Relaxed structures from a DFT study of an N dangling bond (backed by three Ga) near the interface of Si3N4 on the polar faces of Al0.25Ga0.75N

They can include metastable forms and reference structures, such as a clean host or a free molecule. Learned potentials proposed many of the starting structures, and made any amorphous part.

A reaction's end (Al20Ga55H22N146Si50, charge +1), relaxed in r2SCAN:
293
Lattice="11.4786 0 0 -0.4415 11.4701 0 -0.3003 -0.2072 23.7841" pbc="T T T"
N 10.203 1.203 0.459
N 0.047 6.626 0.534
N 9.176 4.409 0.682
N 6.997 1.969 0.763
N 3.834 2.71 0.832
N 0.754 3.521 0.837
N 6.095 5.02 0.769
N 2.122 8.895 0.842
N 10.567 9.677 0.803
N 4.305 11.074 0.772
N 1.636 0.407 0.933
N 3.105 5.8 0.929
N 8.31 7.35 0.918
N 5.242 8.035 0.9
N 7.477 10.406 0.965
Ga 8.741 2.497 1.25
Ga 10.162 7.836 1.341
Al 9.253 10.983 1.307
Ga 6.537 0.275 1.429
Ga 3.357 0.892 1.44
Al 0.413 1.677 1.353
Ga 5.691 3.177 1.397
Ga 10.957 4.862 1.407
Ga 1.802 7.042 1.378
Al 0.855 10.188 1.442
Ga 2.586 4.096 1.461
Ga 7.833 5.547 1.476
Al 4.763 6.26 1.452
Ga 6.981 8.62 1.534
Ga 3.901 9.325 1.496
N 8.792 2.51 3.247
N 9.229 10.931 3.213
N 0.361 1.75 3.265
N 10.966 4.842 3.312
N 10.105 7.84 3.283
N 0.865 10.074 3.333
N 6.531 0.2 3.364
N 3.492 0.95 3.38
N 5.667 3.312 3.35
N 2.579 4.053 3.402
N 7.827 5.538 3.383
N 4.826 6.322 3.368
N 1.738 7.107 3.367
N 6.952 8.606 3.435
N 3.9 9.315 3.416
Ga 1.688 0.446 3.933
Ga 10.102 1.237 3.941
Ga 7 2.008 3.938
Al 3.044 5.824 3.933
Ga 10.549 9.648 3.934
Ga 3.906 2.749 3.99
Ga 0.809 3.513 3.97
Ga 9.207 4.278 3.963
Al 6.085 5.048 3.981
Ga -0.028 6.604 3.996
Ga 8.334 7.337 3.982
Al 5.218 8.072 4.014
Al 2.142 8.85 4.003
Ga 7.458 10.427 3.968
Ga 4.345 11.139 4.036
N 1.695 0.458 5.895
N 10.099 1.222 5.888
N 6.99 1.952 5.901
N 3.897 2.746 5.928
N 0.777 3.54 5.919
N 9.255 4.294 5.904
N 6.106 5.037 5.861
N 3 5.84 5.851
N -0.03 6.555 5.94
N 8.338 7.356 5.91
N 5.195 8.125 5.889
N 2.167 8.848 5.898
N 10.537 9.648 5.878
N 7.425 10.45 5.914
N 4.371 11.125 5.982
Al 6.549 0.208 6.533
Ga 8.764 2.493 6.518
Ga 5.67 3.254 6.54
Ga 2.572 4.047 6.528
Al 10.985 4.798 6.527
Ga 7.874 5.552 6.501
Ga 4.776 6.316 6.523
Al 1.723 7.092 6.498
Ga 10.115 7.87 6.536
Ga 6.978 8.639 6.508
Al 3.896 9.361 6.527
Ga 9.212 10.912 6.545
Ga 3.456 0.961 6.568
Ga 0.386 1.735 6.564
Ga 0.834 10.141 6.554
N 6.538 0.212 8.434
N 10.994 4.788 8.419
N 7.828 5.551 8.433
N 1.727 7.093 8.383
N 6.947 8.623 8.448
N 3.924 9.326 8.413
N 3.424 0.998 8.527
N 0.419 1.697 8.53
N 8.759 2.498 8.456
N 5.633 3.28 8.493
N 2.613 4.003 8.485
N 4.829 6.313 8.477
N 10.108 7.908 8.473
N 0.848 10.189 8.523
N 9.213 10.912 8.493
Ga 9.201 4.309 9.032
Ga -0.038 6.6 9.03
Ga 8.316 7.357 9.018
Al 5.223 8.088 9.032
Ga 10.089 1.233 9.114
Ga 6.982 1.994 9.095
Al 3.9 2.754 9.106
Ga 0.843 3.514 9.137
Al 6.109 5.029 9.052
Ga 3.022 5.812 9.093
Ga 2.155 8.854 9.115
Ga 7.429 10.405 9.086
Ga 4.311 11.131 9.068
Al 1.72 0.452 9.173
Ga 10.56 9.691 9.191
N 6.129 5 10.944
N 8.343 7.38 10.925
N 5.211 8.086 10.918
N 3.903 2.763 11.005
N 9.194 4.311 10.954
N 2.965 5.84 11.038
N -0.017 6.641 10.951
N 7.431 10.41 11.046
N 4.263 11.048 11.007
N 1.689 0.455 11.099
N 10.07 1.295 11.057
N 7.04 1.978 11.065
N 0.818 3.494 11.135
N 2.179 8.805 11.081
N 10.559 9.754 11.209
Ga 10.966 4.866 11.527
Ga 6.465 0.165 11.589
Al 8.786 2.578 11.581
Ga 5.671 3.229 11.63
Ga 7.86 5.619 11.582
Ga 4.783 6.271 11.555
Ga 10.098 7.901 11.601
Ga 6.983 8.596 11.563
Al 3.928 9.267 11.606
Ga 3.479 0.968 11.712
Al 0.352 1.707 11.659
Al 1.67 7.069 11.676
Ga 2.604 4.056 11.782
Ga 9.131 11.024 11.755
Ga 0.943 10.117 11.865
H 0.226 1.513 13.237
H 3.743 1.131 13.295
N 6.089 0.003 13.42
N 8.938 2.947 13.388
N 10.79 5.203 13.455
N 8.07 5.773 13.498
N 5.005 6.11 13.453
N 1.392 7.151 13.55
N 9.989 7.821 13.496
N 6.976 8.287 13.453
N 4.054 8.694 13.558
N 5.573 3.143 13.726
N 2.951 4.275 13.657
N 9.017 0 13.804
N 1.572 9.833 13.815
H 6.546 3.392 13.944
H -0.019 4.538 13.871
Si 9.143 4.568 13.933
H 4.259 9.63 13.948
Si 8.392 7.417 14.001
Si 5.484 7.619 14.039
Si -0.217 6.844 14.111
Si 4.555 4.656 14.208
H 0.437 2.656 14.293
Si 2.379 8.346 14.313
Si 5.594 1.342 14.436
H 9.316 10.973 14.353
Si 6.952 11.186 14.482
Si 8.83 1.723 14.566
N 0.548 3.389 15.008
N 7.25 1.385 15.145
Si 2.17 3.899 15.116
Si 0.893 10.609 15.104
N 1.521 0.81 15.375
N 10.665 10.653 15.529
N 9.197 4.326 15.604
N 3.367 2.741 15.712
N 8.46 7.86 15.712
N 4.651 0.464 15.77
N 10.085 1.841 15.775
N 5.682 7.655 15.755
N 6.584 10.181 15.79
N 4.71 4.839 15.944
N -0.386 6.798 15.869
Si 10.61 3.463 16.026
N 2.8 8.051 16.009
Si -0.105 0.816 16.127
Si 3.018 1.18 16.141
H 9.042 5.127 16.201
N 1.95 5.256 16.245
Si 7.029 8.591 16.283
Si 9.802 7.591 16.741
Si 4.364 7.932 16.744
Si 4.538 3.349 16.836
N 1.28 10.031 16.751
Si 5.259 10.866 16.77
H 6.418 2.063 16.916
Si 3.444 5.397 17.047
Si 0.501 5.757 16.996
Si -0.37 10.206 17.145
Si 2.504 9.171 17.446
N 4.242 9.577 17.392
N 11.068 4.218 17.469
N 5.698 2.369 17.579
H 6.791 6.059 17.699
N 2.589 1.354 17.791
N 10.295 8.924 17.793
N -0.154 0.32 17.861
N 9.389 6.448 17.944
N 6.85 0.121 18.033
N 4.052 6.705 17.953
N 7.082 8.768 18.004
N 3.495 4.012 18.057
H 2.021 0.622 18.19
N 0.608 6.754 18.438
H 8.761 2.144 18.459
Si 7.92 5.993 18.637
Si 7.376 10.364 18.719
Si 2.665 2.739 18.785
Si 10.06 3.893 18.904
Si 5.914 1.281 19.001
N 9.632 2.214 18.983
N 8.35 4.44 19.201
Si 10.573 6.514 19.21
N 2.102 8.857 19.193
Si 10.358 0.696 19.269
N 8.973 10.678 19.376
Si 6.482 8.136 19.55
Si 10.115 9.31 19.485
Si 4.265 6.274 19.668
N 4.97 -0.065 19.809
N 1.289 3.033 19.819
Si 1.607 7.274 19.79
N 10.921 4.988 19.936
N 3.8 2.312 19.981
N 5.425 4.911 20.022
N 2.56 5.863 20.131
N 7.482 6.878 20.103
N 4.885 7.933 20.123
N 6.391 2.477 20.231
N 9.904 7.78 20.167
N 6.651 9.753 20.169
Si 7.106 4.039 20.292
N 2.134 0.322 20.366
Si 1.707 10.068 20.436
Si 1.122 4.659 20.464
N -0.04 9.892 20.47
Si 3.766 0.752 20.643
Si 4.887 3.377 20.61
Si 4.744 9.735 20.644
Si 1.124 1.606 20.905
N 10.98 0.945 20.997
H -0.393 10.724 20.961
Si 8.707 7.306 21.26
N 0.705 7.377 21.416
H 0.171 8.245 21.377
N 3.124 9.873 21.538
Si 7.186 10.211 21.733
N 8.349 0.325 22.028
N 7.349 4.325 22.033
N 8.181 8.781 22.126
N 0.773 4.836 22.18
N 9.535 6.05 22.222
N 5.513 10.171 22.247
N 4.062 0.947 22.325
N 4.506 3.652 22.269
Si 9.819 1.28 22.373
N 1.665 2.303 22.393
N 10.11 3.053 22.376
H 5.482 6.144 22.401
H 7.577 0.86 22.453
Si -0.147 6.251 22.504
Si 8.951 4.399 22.697
Si 5.763 4.749 22.801
Si 4.023 10.837 22.811
Si 3.419 2.418 22.897
Si 0.377 3.36 22.9
H 8.668 8.876 23.007
H 1.895 8.674 23.604
H 10.421 9.512 23.576
H 7.918 7.126 23.691
H 4.955 7.874 23.662
H 6.887 10.127 23.782

A reaction's end (Al20Ga55H22N146Si50, charge +1), relaxed in r2SCAN:
293
Lattice="11.4786 0 0 -0.4415 11.4701 0 -0.3003 -0.2072 23.7841" pbc="T T T"
H 7.263 10.298 -0.002
N 10.197 1.203 0.454
N 0.049 6.631 0.538
N 9.17 4.407 0.682
N 6.983 1.977 0.782
N 3.825 2.705 0.839
N 0.743 3.523 0.837
N 6.078 5.016 0.779
N 2.125 8.897 0.839
N 10.563 9.68 0.807
N 4.304 11.074 0.776
N 5.22 8.038 0.938
N 1.636 0.416 0.965
N 3.09 5.797 0.977
N 8.313 7.351 0.951
N 7.466 10.412 0.982
Ga 8.733 2.501 1.24
Ga 10.093 7.853 1.292
Al 9.245 10.958 1.296
Ga 6.546 0.265 1.418
Ga 3.372 0.886 1.449
Al 0.389 1.684 1.352
Ga 5.686 3.182 1.413
Ga 10.941 4.879 1.403
Ga 7.838 5.6 1.436
Ga 1.775 7.058 1.388
Al 0.827 10.17 1.407
Ga 2.566 4.075 1.466
Al 4.771 6.267 1.463
Ga 7.016 8.593 1.498
Ga 3.899 9.33 1.51
N 8.788 2.51 3.245
N 9.224 10.937 3.217
N 0.356 1.751 3.265
N 10.963 4.843 3.311
N 10.112 7.845 3.287
N 0.86 10.077 3.316
N 6.526 0.204 3.365
N 3.486 0.949 3.388
N 5.656 3.312 3.363
N 2.573 4.054 3.407
N 7.817 5.529 3.378
N 4.815 6.319 3.377
N 1.739 7.108 3.374
N 6.941 8.613 3.436
N 3.89 9.322 3.429
Ga 1.679 0.441 3.925
Ga 10.091 1.234 3.935
Ga 6.998 2.007 3.932
Ga 9.197 4.282 3.949
Al 3.039 5.825 3.938
Ga 8.33 7.339 3.943
Ga 10.54 9.646 3.919
Ga 3.9 2.748 3.994
Ga 0.797 3.515 3.967
Al 6.084 5.048 3.978
Ga -0.04 6.61 3.988
Al 5.217 8.078 4.006
Al 2.134 8.857 3.999
Ga 7.453 10.424 3.954
Ga 4.346 11.14 4.036
N 1.691 0.458 5.894
N 10.096 1.225 5.889
N 6.987 1.954 5.902
N 3.892 2.747 5.934
N 0.774 3.54 5.921
N 9.252 4.295 5.901
N 6.102 5.038 5.863
N 2.995 5.84 5.857
N -0.031 6.556 5.941
N 8.334 7.357 5.896
N 5.189 8.125 5.889
N 2.16 8.85 5.899
N 10.534 9.652 5.875
N 7.421 10.453 5.912
N 4.368 11.128 5.987
Al 6.549 0.209 6.528
Ga 8.761 2.497 6.51
Ga 5.669 3.255 6.534
Ga 2.567 4.048 6.526
Al 10.98 4.8 6.519
Ga 7.874 5.558 6.487
Ga 4.774 6.318 6.517
Al 1.718 7.094 6.494
Ga 10.107 7.872 6.52
Ga 6.979 8.638 6.492
Al 3.893 9.362 6.52
Ga 0.827 10.142 6.548
Ga 9.209 10.913 6.534
Ga 3.451 0.96 6.564
Ga 0.382 1.734 6.557
N 6.537 0.212 8.434
N 10.992 4.789 8.418
N 7.827 5.552 8.429
N 1.726 7.093 8.385
N 6.946 8.622 8.442
N 3.922 9.327 8.413
N 3.422 0.999 8.529
N 0.418 1.699 8.531
N 8.758 2.5 8.454
N 5.631 3.28 8.495
N 2.611 4.004 8.489
N 4.826 6.313 8.479
N 10.106 7.908 8.467
N 0.846 10.19 8.524
N 9.213 10.914 8.49
Ga 9.198 4.31 9.023
Al 6.109 5.031 9.044
Ga -0.041 6.602 9.023
Ga 8.315 7.358 9.007
Al 5.224 8.089 9.024
Ga 10.088 1.233 9.107
Ga 6.983 1.994 9.087
Al 3.898 2.754 9.1
Ga 0.839 3.515 9.129
Ga 3.021 5.813 9.087
Ga 2.154 8.856 9.108
Ga 7.429 10.403 9.074
Ga 4.31 11.132 9.059
Al 1.717 0.453 9.169
Ga 10.558 9.69 9.18
N 6.131 5.002 10.944
N -0.017 6.642 10.95
N 8.344 7.38 10.921
N 5.213 8.086 10.916
N 3.903 2.763 11.008
N 9.194 4.312 10.951
N 2.968 5.839 11.045
N 7.434 10.408 11.04
N 4.264 11.047 11.005
N 1.69 0.456 11.103
N 10.071 1.296 11.056
N 7.041 1.978 11.064
N 0.819 3.497 11.137
N 2.18 8.804 11.081
N 10.559 9.753 11.206
Ga 10.965 4.868 11.522
Ga 4.788 6.274 11.547
Ga 6.469 0.162 11.579
Al 8.787 2.579 11.576
Ga 5.676 3.229 11.617
Ga 7.864 5.621 11.575
Ga 10.098 7.901 11.596
Ga 6.986 8.597 11.557
Al 3.929 9.267 11.599
Ga 3.482 0.964 11.707
Al 0.351 1.709 11.657
Al 1.669 7.07 11.671
Ga 9.133 11.024 11.745
Ga 2.606 4.054 11.766
Ga 0.941 10.116 11.857
H 0.227 1.532 13.239
H 3.76 1.134 13.292
N 6.1 -0.005 13.413
N 8.936 2.949 13.387
N 10.786 5.204 13.454
N 8.068 5.776 13.499
N 5.007 6.111 13.455
N 9.99 7.816 13.495
N 6.978 8.287 13.451
N 1.398 7.14 13.554
N 4.056 8.691 13.557
N 5.579 3.142 13.732
N 2.965 4.275 13.671
N 9.027 -0.002 13.8
N 1.566 9.821 13.816
H 6.557 3.385 13.938
H -0.026 4.535 13.868
Si 9.142 4.568 13.936
H 4.259 9.628 13.945
Si 8.392 7.421 14.009
Si 5.488 7.628 14.044
Si -0.218 6.84 14.118
Si 4.583 4.654 14.219
H 0.44 2.667 14.3
Si 2.383 8.343 14.314
H 9.327 10.972 14.348
Si 5.61 1.335 14.424
Si 6.963 11.178 14.477
Si 8.839 1.72 14.56
N 0.544 3.403 15.015
N 7.258 1.381 15.135
Si 2.154 3.925 15.138
Si 0.89 10.602 15.106
N 1.525 0.808 15.363
N 10.667 10.654 15.535
N 9.194 4.331 15.608
N 3.346 2.766 15.72
N 8.465 7.861 15.718
N 4.656 0.483 15.758
N 10.091 1.844 15.768
N 5.689 7.658 15.757
N 6.587 10.181 15.787
N 4.721 4.844 15.949
N -0.384 6.8 15.875
Si 10.603 3.466 16.038
N 2.808 8.05 16.009
Si -0.104 0.816 16.129
Si 3.022 1.181 16.123
H 9.025 5.125 16.211
N 1.953 5.273 16.255
Si 7.036 8.593 16.297
N 1.282 10.03 16.749
Si 4.552 3.359 16.841
Si 9.805 7.595 16.758
Si 4.374 7.937 16.75
Si 5.271 10.881 16.771
H 6.433 2.075 16.922
Si 0.495 5.763 17.011
Si 3.45 5.408 17.058
Si -0.368 10.21 17.156
N 4.24 9.591 17.373
N 11.07 4.222 17.479
Si 2.505 9.174 17.453
N 5.7 2.371 17.574
N 2.589 1.36 17.773
H 6.809 6.084 17.762
N 10.303 8.926 17.802
N -0.138 0.332 17.86
N 6.846 0.134 18.026
N 3.496 4.01 18.048
N 9.405 6.448 17.961
N 4.06 6.712 17.956
N 7.089 8.779 18.01
H 1.983 0.643 18.147
H 8.73 2.156 18.526
N 0.618 6.749 18.45
Si 7.943 6.025 18.699
Si 7.374 10.377 18.726
Si 2.679 2.731 18.789
Si 10.057 3.899 18.919
Si 5.905 1.289 19.014
N 9.641 2.222 18.975
N 8.365 4.456 19.234
Si 10.582 6.525 19.237
N 2.111 8.854 19.187
Si 10.363 0.702 19.276
N 8.981 10.69 19.348
Si 10.111 9.314 19.506
Si 6.518 8.15 19.579
Si 4.289 6.289 19.679
N 4.984 -0.065 19.807
N 1.325 3.036 19.834
Si 1.619 7.276 19.8
N 3.849 2.285 19.939
N 10.953 4.987 19.94
N 5.425 4.905 20.011
N 2.579 5.868 20.132
N 4.907 7.937 20.118
N 6.414 2.487 20.23
N 7.527 6.913 20.151
N 9.919 7.781 20.178
N 6.653 9.778 20.173
Si 7.11 4.06 20.314
N 2.145 0.326 20.352
Si 1.725 10.069 20.433
Si 1.157 4.662 20.481
N -0.021 9.899 20.455
Si 3.778 0.736 20.647
Si 4.898 3.367 20.61
Si 4.799 9.754 20.658
Si 1.126 1.596 20.91
N 10.986 0.952 20.991
H -0.385 10.699 20.988
N 0.718 7.375 21.416
Si 8.733 7.437 21.375
H 0.185 8.246 21.386
N 3.15 9.875 21.525
Si 7.299 10.193 21.75
N 8.347 0.383 21.966
N 7.324 4.358 22.049
N 8.391 8.936 22.115
N 0.796 4.834 22.189
N 9.566 6.051 22.218
N 5.554 10.187 22.249
N 4.055 0.927 22.328
H 7.536 0.941 22.256
N 4.494 3.596 22.262
H 6.085 7.421 22.314
Si 9.803 1.294 22.368
N 1.654 2.284 22.404
N 10.105 3.068 22.368
H 5.21 6.009 22.38
Si -0.142 6.247 22.515
Si 8.943 4.434 22.704
H 6.643 7.697 22.716
Si 5.718 4.714 22.821
Si 4.058 10.825 22.815
Si 3.41 2.389 22.907
Si 0.365 3.357 22.899
H 1.907 8.665 23.602
H 10.182 9.452 23.567
H 4.939 7.879 23.703
